Relaxed structures from a DFT study of a free-standing (0001) film of 10 cation layers cut from wurtzite (P63mc) AlN; 2×2 cell, with 1 × (N³⁻ added on the positive face and N³⁻ taken off on the negative face) per 33 Å² cell

They can include metastable forms, forms that only their symmetry keeps from distorting, and reference structures, such as a clean host or a free molecule. Many lattices were held, and may come from another functional. Learned potentials proposed many of the starting structures, and made any amorphous part.

A film (40 Al and 40 N atoms), relaxed in r2SCAN+rVV10:
80
Lattice="6.2034 0 0 3.1017 5.3723 0 0 0 38.1" pbc="T T F"
N 1.575 0.904 7.023
N 4.637 0.904 7.023
N 3.106 3.555 7.024
Al 6.208 1.561 7.531
Al 3.106 1.788 7.468
Al 4.46 4.587 7.531
Al 7.955 4.588 7.531
N 3.106 1.788 9.437
N 6.208 1.813 9.402
N 4.679 4.461 9.402
N 7.736 4.461 9.402
Al 1.578 0.905 9.964
Al 4.634 0.905 9.964
Al 3.106 3.552 9.964
Al 6.208 3.578 10.007
N 1.549 0.888 11.872
N 4.663 0.888 11.872
N 3.106 3.585 11.872
N 6.208 3.578 11.892
Al 3.106 1.787 12.444
Al 6.208 1.783 12.465
Al 4.653 4.476 12.465
Al 7.763 4.476 12.465
N 3.107 1.787 14.351
N 6.208 1.786 14.362
N 4.657 4.473 14.362
N 7.76 4.474 14.362
Al 1.557 0.893 14.942
Al 4.656 0.892 14.943
Al 3.107 3.576 14.943
Al 6.208 3.578 14.943
N 1.556 0.892 16.841
N 4.657 0.892 16.842
N 3.106 3.577 16.842
N 6.208 3.578 16.843
Al 3.106 1.787 17.426
Al 6.209 1.787 17.424
Al 4.657 4.474 17.424
Al 7.759 4.474 17.425
N 3.106 1.787 19.325
N 6.209 1.787 19.324
N 4.657 4.475 19.324
N 7.759 4.474 19.326
Al 1.556 0.892 19.912
Al 4.658 0.894 19.906
Al 3.108 3.577 19.906
Al 6.207 3.577 19.906
N 1.556 0.892 21.815
N 4.658 0.895 21.804
N 3.109 3.577 21.804
N 6.206 3.577 21.804
Al 3.109 1.789 22.394
Al 6.206 1.789 22.395
Al 4.658 4.471 22.395
Al 7.759 4.474 22.374
N 3.111 1.789 24.298
N 6.205 1.79 24.298
N 4.658 4.469 24.298
N 7.76 4.473 24.259
Al 1.556 0.892 24.864
Al 4.658 0.87 24.875
Al 3.088 3.589 24.875
Al 6.227 3.589 24.875
N 1.556 0.892 26.761
N 4.658 0.856 26.771
N 3.076 3.596 26.771
N 6.24 3.596 26.771
Al 3.132 1.802 27.291
Al 6.184 1.802 27.29
Al 4.658 4.445 27.291
Al 7.76 4.473 27.546
N 3.088 1.776 29.153
N 6.228 1.776 29.153
N 4.658 4.496 29.153
Al 1.556 0.892 29.317
N 7.76 4.473 29.634
Al 4.658 1.107 30.004
Al 3.294 3.47 30.004
Al 6.022 3.47 30.004
N 4.658 2.683 31.077
